Relaxed structures: R-3m PtCoO2(0001) on I4/mcm Ta5Ge3(101)

8 cells of PtCoO2(0001) on 1 of Ta5Ge3(101), with [41-50] along [1-1-1]; the film is strained by +3.3% and +0.5% in the plane and −0.5% along its normal. The learned potential PET-MAD placed the film on the substrate, for up to three pairs of terminations. DFT then relaxed up to 6 Å on each side of the interface, with the rest of the substrate held and the rest of the film rigid, and the same atoms of each slab alone.

The interface (16 Co, 18 Ge, 32 O, 16 Pt and 30 Ta atoms), relaxed in r2SCAN+rVV10:
112
Lattice="7.5759 0 0 0.8725 7.5255 0 0 0 38.4" pbc="T T F"
Ge 3.168 0.622 7.162
Ge 4.812 4.164 7.368
Ta 0.569 0.57 7.474
Ta 6.141 6.508 7.569
Ge 0.971 5.353 7.729
Ta 2.313 3.03 7.853
Ta 5.354 1.666 8.34
Ta 3.363 6.031 8.812
Ge 7.702 2.324 9.457
Ta 6.409 4.652 9.637
Ta 8.183 7.232 9.727
Ge 4.01 3.542 9.765
Ta 2.557 1.222 9.944
Ge 5.467 7.077 10.2
Ta 1.547 4.332 10.506
Ta 5.487 1.854 11.275
Ge 2.388 6.609 11.66
Ta 4.496 5.013 11.932
Ge 3.061 2.738 12.063
Ta 7.31 6.481 12.059
Ta 0.621 1.561 12.181
Ge 6.842 3.845 12.44
Ta 3.613 0.206 12.861
Ta 1.622 4.457 13.546
Ge 5.969 0.818 13.967
Ta 4.614 3.102 14.226
Ge 2.181 1.943 14.348
Ta 6.405 5.706 14.348
Ta 1.622 7.185 14.471
Ge 3.738 5.566 14.769
Ta 7.351 2.77 15.094
Ta 3.764 0.333 15.797
Ge 0.622 5.1 16.202
Ta 2.712 3.451 16.512
Ta 6.491 0.059 16.746
Ge 1.365 1.122 16.691
Ta 5.525 4.897 16.715
Ge 5.051 2.333 16.973
Ta 2.689 6.181 17.556
Ta 7.444 2.924 17.838
Ge 5.081 6.843 18.352
Ta 2.837 1.55 19.01
Ge 0.425 0.437 19.1
Ge 2.021 4.128 19.06
Ta 4.766 4.013 19.228
Ta 7.319 5.817 19.296
Ta 5.549 1.263 19.474
Pt 7.495 3.371 20.28
Ta 3.032 6.269 20.462
Pt 2.875 3.373 21.305
Pt 1.083 1.125 21.392
Pt 5.277 5.403 21.43
Pt 3.668 0.627 21.462
Pt 7.131 7.409 21.527
Pt 5.428 2.684 21.59
Pt 1.073 5.314 21.684
O 0.851 1.559 23.511
O 2.952 3.453 23.51
O 2.328 6.254 23.55
O 3.595 0.625 23.585
O 5.69 2.542 23.629
O 7.82 4.429 23.57
O 5.091 5.367 23.571
O 7.174 7.251 23.629
Co 1.95 0.324 24.494
Co 6.811 1.285 24.528
Co 4.063 2.22 24.521
Co 1.339 3.158 24.481
Co 6.191 4.117 24.527
Co 3.442 5.038 24.492
Co 0.726 5.98 24.549
Co 5.558 6.927 24.542
O 2.435 1.908 25.445
O 0.346 0.043 25.462
O 5.18 0.987 25.476
O 7.309 2.865 25.457
O 4.554 3.8 25.458
O 1.835 4.72 25.456
O 6.672 5.683 25.474
O 3.923 6.608 25.458
Pt 0.338 0.034 27.46
Pt 5.182 0.975 27.46
Pt 2.45 1.916 27.46
Pt 7.294 2.856 27.46
Pt 4.562 3.797 27.46
Pt 1.83 4.738 27.46
Pt 6.674 5.678 27.46
Pt 3.942 6.619 27.46
O 0.341 0.037 29.431
O 5.185 0.977 29.431
O 2.453 1.918 29.431
O 7.297 2.859 29.431
O 4.565 3.8 29.431
O 1.833 4.74 29.431
O 6.677 5.681 29.431
O 3.945 6.622 29.431
Co 3.562 0.672 30.408
Co 0.83 1.612 30.408
Co 5.674 2.553 30.408
Co 2.942 3.494 30.408
Co 7.786 4.434 30.408
Co 5.054 5.375 30.408
Co 2.322 6.316 30.408
Co 7.167 7.256 30.408
O 1.944 0.363 31.259
O 6.788 1.304 31.259
O 4.056 2.244 31.259
O 1.324 3.185 31.259
O 6.168 4.126 31.259
O 3.436 5.066 31.259
O 0.704 6.007 31.259
O 5.548 6.948 31.259

The strained slab of R-3m PtCoO2(0001) alone (16 Co, 32 O and 16 Pt atoms), relaxed in r2SCAN+rVV10:
64
Lattice="7.5759 0 0 0.8725 7.5255 0 0 0 23.04" pbc="T T F"
Pt 3.54 0.62 6.7
Pt 0.81 1.56 6.7
Pt 5.649 2.506 6.7
Pt 2.916 3.447 6.7
Pt 7.765 4.383 6.7
Pt 5.034 5.322 6.7
Pt 2.298 6.268 6.7
Pt 7.14 7.21 6.7
O 3.544 0.615 8.701
O 0.812 1.555 8.701
O 5.656 2.496 8.701
O 2.924 3.436 8.701
O 7.768 4.377 8.701
O 5.036 5.317 8.701
O 2.304 6.259 8.701
O 7.148 7.199 8.701
Co 1.921 0.31 9.643
Co 6.765 1.251 9.643
Co 4.033 2.191 9.643
Co 1.301 3.132 9.643
Co 6.145 4.072 9.643
Co 3.413 5.013 9.643
Co 8.257 5.954 9.643
Co 5.525 6.895 9.643
O 0.299 0.004 10.592
O 5.143 0.945 10.592
O 2.411 1.886 10.592
O 7.256 2.826 10.592
O 4.523 3.767 10.592
O 1.792 4.707 10.592
O 6.635 5.648 10.592
O 3.904 6.589 10.592
Pt 0.302 0.004 12.593
Pt 5.146 0.945 12.593
Pt 2.414 1.885 12.593
Pt 7.258 2.826 12.593
Pt 4.527 3.767 12.593
Pt 1.795 4.707 12.593
Pt 6.639 5.648 12.593
Pt 3.907 6.589 12.593
O 0.305 0.007 14.564
O 5.149 0.947 14.564
O 2.418 1.888 14.564
O 7.262 2.829 14.564
O 4.53 3.769 14.564
O 1.798 4.71 14.564
O 6.642 5.651 14.564
O 3.91 6.591 14.564
Co 3.527 0.641 15.54
Co 0.795 1.582 15.54
Co 5.639 2.523 15.54
Co 2.907 3.464 15.54
Co 7.751 4.404 15.54
Co 5.019 5.345 15.54
Co 2.287 6.286 15.54
Co 7.131 7.226 15.54
O 1.908 0.333 16.391
O 6.752 1.274 16.391
O 4.02 2.214 16.391
O 1.288 3.155 16.391
O 6.132 4.096 16.391
O 3.401 5.036 16.391
O 8.245 5.977 16.391
O 5.513 6.918 16.391

The interface (16 Co, 18 Ge, 32 O, 16 Pt and 30 Ta atoms), relaxed in r2SCAN+rVV10:
112
Lattice="7.5759 0 0 0.8725 7.5255 0 0 0 38.4" pbc="T T F"
Ta 7.163 3.506 7.327
Ge 4.681 4.25 7.284
Ge 3.163 0.595 7.409
Ta 0.526 0.767 7.6
Ge 1.169 5.558 7.612
Ta 6.257 6.411 7.755
Ta 2.31 3.112 8.048
Ta 5.314 1.737 8.521
Ta 3.375 5.975 9.066
Ge 7.685 2.306 9.723
Ta 6.348 4.605 9.798
Ta 8.169 7.21 9.861
Ge 3.99 3.524 9.959
Ta 2.521 1.191 10.15
Ge 5.48 7.088 10.382
Ta 1.528 4.317 10.75
Ta 5.488 1.855 11.487
Ge 2.373 6.611 11.834
Ta 4.485 5.004 12.14
Ge 3.054 2.72 12.262
Ta 7.278 6.483 12.262
Ta 0.621 1.561 12.385
Ge 6.842 3.845 12.644
Ta 3.613 0.206 13.065
Ta 1.622 4.457 13.75
Ge 5.969 0.818 14.171
Ta 4.614 3.102 14.43
Ge 2.181 1.943 14.552
Ta 6.405 5.706 14.552
Ta 1.645 7.209 14.687
Ge 3.747 5.591 14.904
Ta 7.351 2.764 15.376
Ta 3.743 0.343 16.033
Ge 8.136 4.997 16.465
Ta 2.761 3.477 16.709
Ta 6.556 0.007 16.911
Ge 1.314 1.241 16.945
Ta 5.493 4.872 16.859
Ge 5.199 2.318 17.113
Ta 2.613 6.199 17.464
Ge 4.868 6.714 18.565
Ta 7.456 2.852 18.672
Ta 2.812 1.661 19.112
Ta 7.169 5.688 19.15
Ta 4.701 3.96 19.277
Ge 2.02 4.277 19.265
Ge 0.466 0.203 19.361
Ta 5.501 0.987 19.424
Pt 3.155 6.285 20.32
Pt 1.107 1.641 21.276
Pt 6.05 2.656 21.308
Pt 0.598 4.394 21.316
Pt 5.549 5.359 21.319
Pt 3.878 0.753 21.402
Pt 3.242 3.402 21.351
Pt 7.562 7.21 21.388
O 1.188 1.626 23.409
O 6.019 2.58 23.433
O 0.573 4.467 23.419
O 3.907 0.676 23.492
O 3.294 3.522 23.451
O 5.396 5.413 23.461
O 2.684 6.337 23.454
O 7.522 7.273 23.468
Co 0.711 0.044 24.377
Co 5.537 0.999 24.4
Co 2.801 1.941 24.394
Co 7.651 2.88 24.373
Co 4.915 3.826 24.389
Co 2.19 4.782 24.378
Co 7.027 5.703 24.395
Co 4.278 6.637 24.399
O 2.31 0.368 25.337
O 7.164 1.312 25.328
O 4.425 2.248 25.336
O 1.688 3.185 25.326
O 6.543 4.122 25.329
O 3.804 5.059 25.339
O 1.079 6.009 25.333
O 5.927 6.947 25.343
Pt 2.316 0.366 27.333
Pt 7.16 1.306 27.333
Pt 4.428 2.247 27.333
Pt 1.696 3.188 27.333
Pt 6.54 4.128 27.333
Pt 3.808 5.069 27.333
Pt 1.076 6.01 27.333
Pt 5.92 6.95 27.333
O 2.318 0.368 29.304
O 7.162 1.309 29.304
O 4.43 2.25 29.304
O 1.699 3.191 29.304
O 6.543 4.131 29.304
O 3.811 5.072 29.304
O 1.079 6.013 29.304
O 5.923 6.953 29.304
Co 3.94 0.673 30.281
Co 1.208 1.614 30.281
Co 6.052 2.554 30.281
Co 3.32 3.495 30.281
Co 0.588 4.436 30.281
Co 5.432 5.376 30.281
Co 2.7 6.317 30.281
Co 7.544 7.258 30.281
O 0.715 0.042 31.131
O 5.559 0.982 31.131
O 2.827 1.923 31.131
O 7.671 2.864 31.131
O 4.939 3.804 31.131
O 2.207 4.745 31.131
O 7.051 5.686 31.131
O 4.319 6.627 31.131

The interface (16 Co, 18 Ge, 32 O, 16 Pt and 30 Ta atoms), relaxed in r2SCAN+rVV10:
112
Lattice="7.5759 0 0 0.8725 7.5255 0 0 0 38.4" pbc="T T F"
Ta 3.309 5.873 7.02
Ge 4.755 3.852 7.42
Ge 3.346 0.684 7.513
Ta 7.198 3.397 7.795
Ta 0.748 0.693 8.122
Ta 6.06 6.332 8.182
Ge 1.056 5.489 8.4
Ta 2.396 3.045 8.459
Ta 5.337 1.665 8.979
Ta 3.461 5.962 9.633
Ge 7.689 2.296 10.191
Ta 6.361 4.606 10.294
Ge 4.022 3.493 10.404
Ta 8.175 7.228 10.389
Ta 2.527 1.202 10.626
Ge 5.517 7.12 10.841
Ta 1.523 4.329 11.17
Ta 5.494 1.858 11.98
Ge 2.372 6.612 12.348
Ta 4.485 5.004 12.607
Ge 3.054 2.72 12.73
Ta 7.278 6.483 12.73
Ta 0.621 1.561 12.853
Ge 6.842 3.845 13.112
Ta 3.613 0.206 13.533
Ta 1.622 4.457 14.217
Ge 5.969 0.818 14.638
Ta 4.614 3.095 14.898
Ge 2.175 1.93 15.021
Ta 6.377 5.701 15.029
Ta 1.626 7.194 15.164
Ge 3.734 5.584 15.406
Ta 7.331 2.796 15.831
Ta 3.714 0.337 16.52
Ge 0.645 5.074 16.855
Ta 2.75 3.442 17.139
Ta 5.507 4.903 17.342
Ge 1.246 1.2 17.378
Ta 7.309 7.51 17.397
Ge 5.154 2.302 17.637
Ta 2.764 6.171 18.124
Ta 7.362 2.735 19.14
Ge 5.122 6.888 19.155
Ta 2.848 1.585 19.426
Ta 7.333 5.562 19.525
Ge 0.373 0.168 19.676
Ta 4.677 4.038 19.686
Ge 2.022 4.156 19.66
Pt 4.041 0.351 21.5
Pt 6.036 2.392 21.478
Pt 2.888 5.91 21.452
Pt 1.155 1.429 21.573
Pt 0.582 4.134 21.647
Pt 3.323 3.074 21.656
Pt 5.638 5.193 21.667
Pt 7.685 6.997 21.687
O 2.742 6.036 23.646
O 3.981 0.395 23.671
O 1.231 1.352 23.686
O 6.066 2.277 23.707
O 3.346 3.203 23.739
O 0.605 4.159 23.736
O 5.464 5.114 23.762
O 7.56 6.988 23.763
Co 2.348 0.089 24.614
Co 7.183 1.041 24.659
Co 4.459 1.968 24.654
Co 1.723 2.91 24.665
Co 6.56 3.852 24.67
Co 3.832 4.801 24.656
Co 1.111 5.74 24.652
Co 5.945 6.683 24.677
O 5.567 0.737 25.604
O 2.829 1.653 25.596
O 7.676 2.61 25.601
O 4.937 3.546 25.608
O 2.215 4.493 25.597
O 7.065 5.434 25.613
O 4.309 6.381 25.593
O 1.61 7.315 25.59
Pt 5.565 0.731 27.6
Pt 2.833 1.671 27.6
Pt 7.677 2.612 27.6
Pt 4.946 3.553 27.6
Pt 2.214 4.493 27.6
Pt 7.058 5.434 27.6
Pt 4.326 6.375 27.6
Pt 1.594 7.315 27.6
O 5.568 0.733 29.571
O 2.837 1.674 29.571
O 7.681 2.614 29.571
O 4.949 3.555 29.571
O 2.217 4.496 29.571
O 7.061 5.436 29.571
O 4.329 6.377 29.571
O 1.597 7.318 29.571
Co 3.946 0.427 30.548
Co 1.214 1.368 30.548
Co 6.058 2.309 30.548
Co 3.326 3.249 30.548
Co 0.594 4.19 30.548
Co 5.438 5.131 30.548
Co 2.706 6.071 30.548
Co 7.55 7.012 30.548
O 2.327 0.118 31.398
O 7.171 1.059 31.398
O 4.439 2 31.398
O 1.707 2.941 31.398
O 6.551 3.881 31.398
O 3.819 4.822 31.398
O 1.088 5.763 31.398
O 5.932 6.703 31.398
